Relaxed crystal structures

Cd2GeAs4 (Pnma), relaxed in r2SCAN+rVV10:
{"group": "Pnma", "cell": {"a": 7.225, "b": 7.425, "c": 12.683}, "sites": [["Cd", "8d", 0.0925, 0.0253, 0.1296], ["Ge", "4c", 0.4204, 0.25, 0.9172], ["As", "4c", 0.0938, 0.25, 0.9598], ["As", "4c", 0.1136, 0.25, 0.4224], ["As", "8d", 0.0452, 0.5127, 0.6752]]}

Cd2AsI (P3m1), relaxed in r2SCAN+rVV10:
{"group": "P3m1", "cell": {"a": 4.484, "c": 7.585}, "sites": [["Cd", "1c", "2/3", "1/3", 0], ["As", "1b", "1/3", "2/3", 0.0152], ["Cd", "1b", "1/3", "2/3", 0.3487], ["I", "1c", "2/3", "1/3", 0.5525]]}

Cd2AsI (P-4m2), relaxed in r2SCAN+rVV10:
{"group": "P-4m2", "cell": {"a": 4.541, "c": 6.411}, "sites": [["As", "1a", 0, 0, 0], ["I", "1c", 0.5, 0.5, 0.5], ["Cd", "2g", 0, 0.5, 0.1857]]}

Cd4AsI5 (P3m1), relaxed in r2SCAN+rVV10:
{"group": "P3m1", "cell": {"a": 4.372, "c": 21.177}, "sites": [["Cd", "1c", "2/3", "1/3", 0], ["As", "1b", "1/3", "2/3", 0.0078], ["Cd", "1b", "1/3", "2/3", 0.1273], ["I", "1c", "2/3", "1/3", 0.2023], ["I", "1a", 0, 0, 0.3632], ["Cd", "1b", "1/3", "2/3", 0.4416], ["I", "1c", "2/3", "1/3", 0.5205], ["I", "1a", 0, 0, 0.6812], ["Cd", "1b", "1/3", "2/3", 0.7594], ["I", "1c", "2/3", "1/3", 0.8385]]}

Cd2AsI (Pmn21), relaxed in r2SCAN+rVV10:
{"group": "Pmn2_1", "cell": {"a": 4.471, "b": 8.101, "c": 7.297}, "sites": [["As", "2a", 0, 0.078, 0], ["Cd", "2a", 0, 0.9584, 0.3287], ["Cd", "2a", 0, 0.3744, 0.1012], ["I", "2a", 0, 0.3966, 0.5281]]}

Ge7As7P24 (P-1), relaxed in r2SCAN+rVV10:
{"group": "P-1", "cell": {"a": 6.582, "b": 13.669, "c": 18.973, "alpha": 95.9, "beta": 92.86, "gamma": 76.04}, "sites": [["Ge", "2i", 0.0057, 0.0086, 0.0647], ["Ge", "2i", 0.8608, 0.2947, 0.0653], ["Ge", "2i", 0.717, 0.5805, 0.0664], ["Ge", "2i", 0.5745, 0.866, 0.0657], ["Ge", "2i", 0.4336, 0.1511, 0.0633], ["Ge", "2i", 0.2928, 0.4364, 0.0627], ["Ge", "2i", 0.1502, 0.7223, 0.064], ["As", "2i", 0.3421, 0.0181, 0.1239], ["As", "2i", 0.2012, 0.3023, 0.1219], ["As", "2i", 0.0596, 0.5865, 0.1219], ["As", "2i", 0.9154, 0.8725, 0.1226], ["As", "2i", 0.7699, 0.1588, 0.1232], ["As", "2i", 0.626, 0.4448, 0.1247], ["As", "2i", 0.4838, 0.7317, 0.1255], ["P", "2i", 0.854, 0.0175, 0.4151], ["P", "2i", 0.6869, 0.3509, 0.4135], ["P", "2i", 0.5202, 0.6846, 0.4135], ["P", "2i", 0.3538, 0.0185, 0.4149], ["P", "2i", 0.1877, 0.3519, 0.4165], ["P", "2i", 0.0211, 0.6847, 0.4166], ["P", "2i", 0.7065, 0.2805, 0.3007], ["P", "2i", 0.5402, 0.6129, 0.3009], ["P", "2i", 0.3732, 0.9465, 0.3026], ["P", "2i", 0.2057, 0.2813, 0.3041], ["P", "2i", 0.0386, 0.6157, 0.3039], ["P", "2i", 0.8724, 0.9485, 0.3023], ["P", "2i", 0.0477, 0.129, 0.4143], ["P", "2i", 0.881, 0.4622, 0.4143], ["P", "2i", 0.7149, 0.7954, 0.4141], ["P", "2i", 0.5487, 0.1289, 0.4136], ["P", "2i", 0.3821, 0.4624, 0.4136], ["P", "2i", 0.215, 0.7957, 0.414], ["P", "2i", 0.0133, 0.1693, 0.3016], ["P", "2i", 0.8477, 0.5028, 0.3016], ["P", "2i", 0.6797, 0.8363, 0.3014], ["P", "2i", 0.5105, 0.1697, 0.3009], ["P", "2i", 0.3427, 0.5029, 0.3008], ["P", "2i", 0.1776, 0.8359, 0.3012]]}

Ge5As5P16 (P-1), relaxed in r2SCAN+rVV10:
{"group": "P-1", "cell": {"a": 6.552, "b": 9.821, "c": 19.154, "alpha": 97.19, "beta": 93.38, "gamma": 70.45}, "sites": [["Ge", "2i", 0.004, 0.0148, 0.0642], ["Ge", "2i", 0.8017, 0.4155, 0.0654], ["Ge", "2i", 0.6015, 0.8152, 0.0655], ["Ge", "2i", 0.4037, 0.214, 0.0626], ["Ge", "2i", 0.2054, 0.6139, 0.0627], ["As", "2i", 0.3372, 0.0311, 0.124], ["As", "2i", 0.1403, 0.4281, 0.1221], ["As", "2i", 0.9405, 0.8267, 0.1225], ["As", "2i", 0.7364, 0.2276, 0.1235], ["As", "2i", 0.5356, 0.6292, 0.125], ["P", "2i", 0.8414, 0.038, 0.4152], ["P", "2i", 0.591, 0.5381, 0.4132], ["P", "2i", 0.3413, 0.0386, 0.4142], ["P", "2i", 0.0917, 0.5387, 0.4164], ["P", "2i", 0.6303, 0.4225, 0.3027], ["P", "2i", 0.3805, 0.9212, 0.3039], ["P", "2i", 0.129, 0.424, 0.3061], ["P", "2i", 0.8789, 0.9249, 0.3046], ["P", "2i", 0.0109, 0.1981, 0.414], ["P", "2i", 0.761, 0.698, 0.4138], ["P", "2i", 0.5113, 0.198, 0.4131], ["P", "2i", 0.2611, 0.6983, 0.4134], ["P", "2i", 0.9615, 0.2625, 0.3036], ["P", "2i", 0.7119, 0.7628, 0.3034], ["P", "2i", 0.4587, 0.263, 0.3027], ["P", "2i", 0.2085, 0.7622, 0.3029]]}

Ge5As5P24 (P-1), relaxed in r2SCAN+rVV10:
{"group": "P-1", "cell": {"a": 6.56, "b": 9.778, "c": 24.467, "alpha": 94.42, "beta": 88.79, "gamma": 70.35}, "sites": [["Ge", "2i", 0.9904, 0.0118, 0.0501], ["Ge", "2i", 0.7878, 0.4125, 0.0511], ["Ge", "2i", 0.5875, 0.8122, 0.051], ["Ge", "2i", 0.3903, 0.2112, 0.0488], ["Ge", "2i", 0.1921, 0.611, 0.0489], ["As", "2i", 0.3104, 0.0253, 0.0968], ["As", "2i", 0.1139, 0.4225, 0.0953], ["As", "2i", 0.914, 0.8209, 0.0956], ["As", "2i", 0.7098, 0.2218, 0.0964], ["As", "2i", 0.5086, 0.6234, 0.0975], ["P", "2i", 0.9692, 0.0548, 0.5431], ["P", "2i", 0.4694, 0.0548, 0.5431], ["P", "2i", 0.7192, 0.5547, 0.5431], ["P", "2i", 0.2194, 0.5548, 0.5432], ["P", "2i", 0.1388, 0.2155, 0.5431], ["P", "2i", 0.6388, 0.2155, 0.5431], ["P", "2i", 0.8888, 0.7154, 0.5431], ["P", "2i", 0.3888, 0.7156, 0.5431], ["P", "2i", 0.2558, 0.0166, 0.323], ["P", "2i", 0.7559, 0.016, 0.3239], ["P", "2i", 0.0057, 0.5166, 0.3247], ["P", "2i", 0.506, 0.5162, 0.3223], ["P", "2i", 0.9252, 0.1769, 0.3229], ["P", "2i", 0.4259, 0.1767, 0.3223], ["P", "2i", 0.6754, 0.6769, 0.3228], ["P", "2i", 0.1756, 0.677, 0.3225], ["P", "2i", 0.0662, 0.4075, 0.2386], ["P", "2i", 0.5681, 0.4064, 0.236], ["P", "2i", 0.8164, 0.9086, 0.2375], ["P", "2i", 0.3181, 0.9049, 0.2369], ["P", "2i", 0.8994, 0.2454, 0.2367], ["P", "2i", 0.3969, 0.2461, 0.2361], ["P", "2i", 0.6499, 0.7459, 0.2366], ["P", "2i", 0.1466, 0.7452, 0.2362]]}

Ge5As4P25 (P-1), relaxed in r2SCAN+rVV10:
{"group": "P-1", "cell": {"a": 6.55, "b": 9.736, "c": 24.345, "alpha": 92.28, "beta": 87.86, "gamma": 70.34}, "sites": [["Ge", "2i", 0.9879, 0.0068, 0.0503], ["Ge", "2i", 0.7929, 0.4082, 0.0505], ["Ge", "2i", 0.5846, 0.8079, 0.0514], ["Ge", "2i", 0.3866, 0.2106, 0.0488], ["Ge", "2i", 0.1912, 0.6026, 0.0499], ["As", "2i", 0.3068, 0.019, 0.0969], ["P", "2i", 0.113, 0.4118, 0.0904], ["As", "2i", 0.9115, 0.8108, 0.0965], ["As", "2i", 0.708, 0.2153, 0.0968], ["As", "2i", 0.5092, 0.6129, 0.0984], ["P", "2i", 0.9688, 0.0506, 0.5433], ["P", "2i", 0.4686, 0.0506, 0.5433], ["P", "2i", 0.7185, 0.5505, 0.5433], ["P", "2i", 0.2189, 0.5505, 0.5434], ["P", "2i", 0.1379, 0.2121, 0.5432], ["P", "2i", 0.638, 0.212, 0.5433], ["P", "2i", 0.888, 0.7119, 0.5433], ["P", "2i", 0.3879, 0.7121, 0.5433], ["P", "2i", 0.2586, 0.0318, 0.3239], ["P", "2i", 0.759, 0.0312, 0.3228], ["P", "2i", 0.0096, 0.5298, 0.3237], ["P", "2i", 0.5094, 0.5305, 0.3218], ["P", "2i", 0.9282, 0.1927, 0.3223], ["P", "2i", 0.4285, 0.1927, 0.322], ["P", "2i", 0.6793, 0.6914, 0.3222], ["P", "2i", 0.1786, 0.6916, 0.3222], ["P", "2i", 0.0709, 0.4311, 0.2369], ["P", "2i", 0.5729, 0.4279, 0.2352], ["P", "2i", 0.8212, 0.9311, 0.2361], ["P", "2i", 0.3218, 0.9289, 0.2375], ["P", "2i", 0.9051, 0.2676, 0.2354], ["P", "2i", 0.4009, 0.2676, 0.2352], ["P", "2i", 0.6531, 0.7684, 0.2357], ["P", "2i", 0.1522, 0.768, 0.2357]]}

Ge5As4P25 (C2), relaxed in r2SCAN+rVV10:
{"group": "C2", "cell": {"a": 18.312, "b": 6.547, "c": 24.361, "beta": 93.02}, "sites": [["Ge", "4c", 0.0031, 0.9962, 0.0505], ["Ge", "4c", 0.204, 0.0047, 0.0506], ["Ge", "4c", 0.4037, 0.9955, 0.0515], ["Ge", "4c", 0.1053, 0.4965, 0.0493], ["Ge", "4c", 0.301, 0.4983, 0.0505], ["As", "4c", 0.0089, 0.328, 0.0971], ["P", "4c", 0.2057, 0.3304, 0.0914], ["As", "4c", 0.405, 0.3291, 0.0971], ["As", "4c", 0.1075, 0.828, 0.0969], ["As", "4c", 0.306, 0.8291, 0.0985], ["P", "4c", 0.0251, 0.0702, 0.5433], ["P", "4c", 0.0251, 0.5701, 0.5433], ["P", "4c", 0.275, 0.0703, 0.5433], ["P", "4c", 0.275, 0.57, 0.5433], ["P", "4c", 0.1059, 0.3202, 0.5432], ["P", "4c", 0.1059, 0.8202, 0.5433], ["P", "4c", 0.3559, 0.3202, 0.5432], ["P", "4c", 0.3558, 0.8202, 0.5433], ["P", "4c", 0.0159, 0.3201, 0.3241], ["P", "4c", 0.0156, 0.8201, 0.3229], ["P", "4c", 0.2649, 0.3201, 0.324], ["P", "4c", 0.2653, 0.8201, 0.3221], ["P", "4c", 0.0965, 0.07, 0.3224], ["P", "4c", 0.0965, 0.5703, 0.3223], ["P", "4c", 0.3459, 0.0703, 0.3225], ["P", "4c", 0.3459, 0.5698, 0.3225], ["P", "4c", 0.2161, 0.32, 0.2373], ["P", "4c", 0.2145, 0.82, 0.2356], ["P", "4c", 0.4659, 0.3202, 0.2364], ["P", "4c", 0.4649, 0.82, 0.2379], ["P", "4c", 0.1343, 0.0721, 0.2357], ["P", "4c", 0.1342, 0.5681, 0.2356], ["P", "4c", 0.3845, 0.0706, 0.2361], ["P", "4c", 0.3844, 0.5697, 0.2361]]}

Ge5As4P25 (P1), relaxed in r2SCAN+rVV10:
{"group": "P1", "cell": {"a": 16.036, "b": 12.631, "c": 3.974, "alpha": 68.26, "beta": 61.23, "gamma": 62.94}, "sites": [["Ge", "1a", 0, 0, 0], ["P", "1a", 0.2414, 0.9352, 0.0416], ["P", "1a", 0.4734, 0.8746, 0.0363], ["Ge", "1a", 0.7132, 0.8196, -0.0305], ["P", "1a", 0.939, 0.755, 0.0555], ["As", "1a", 0.1853, 0.6945, 0.0312], ["P", "1a", 0.4161, 0.6418, 0.0457], ["P", "1a", 0.6462, 0.5829, 0.0474], ["P", "1a", 0.8865, 0.5246, 0.0366], ["P", "1a", 0.1141, 0.4605, 0.0447], ["Ge", "1a", 0.3651, 0.4088, -0.0261], ["P", "1a", 0.5882, 0.3451, 0.0567], ["As", "1a", 0.8248, 0.2943, 0.041], ["P", "1a", 0.0615, 0.2262, 0.0465], ["P", "1a", 0.2994, 0.1608, 0.0395], ["P", "1a", 0.5352, 0.1134, 0.0333], ["P", "1a", 0.7601, 0.0507, 0.0595], ["P", "1a", 0.8647, 0.9115, 0.3575], ["As", "1a", 0.1066, 0.8583, 0.3908], ["P", "1a", 0.3447, 0.7989, 0.3679], ["P", "1a", 0.5761, 0.7386, 0.3506], ["P", "1a", 0.8144, 0.6794, 0.3527], ["Ge", "1a", 0.042, 0.613, 0.4292], ["P", "1a", 0.2945, 0.5593, 0.3611], ["P", "1a", 0.5167, 0.5014, 0.3772], ["P", "1a", 0.7511, 0.4548, 0.3732], ["P", "1a", 0.9902, 0.3832, 0.3617], ["As", "1a", 0.225, 0.3216, 0.374], ["P", "1a", 0.4637, 0.2673, 0.3559], ["Ge", "1a", 0.6873, 0.2035, 0.4444], ["P", "1a", 0.9335, 0.1536, 0.3726], ["P", "1a", 0.1674, 0.0876, 0.3726], ["P", "1a", 0.4039, 0.0296, 0.3626], ["P", "1a", 0.6368, 0.973, 0.353]]}
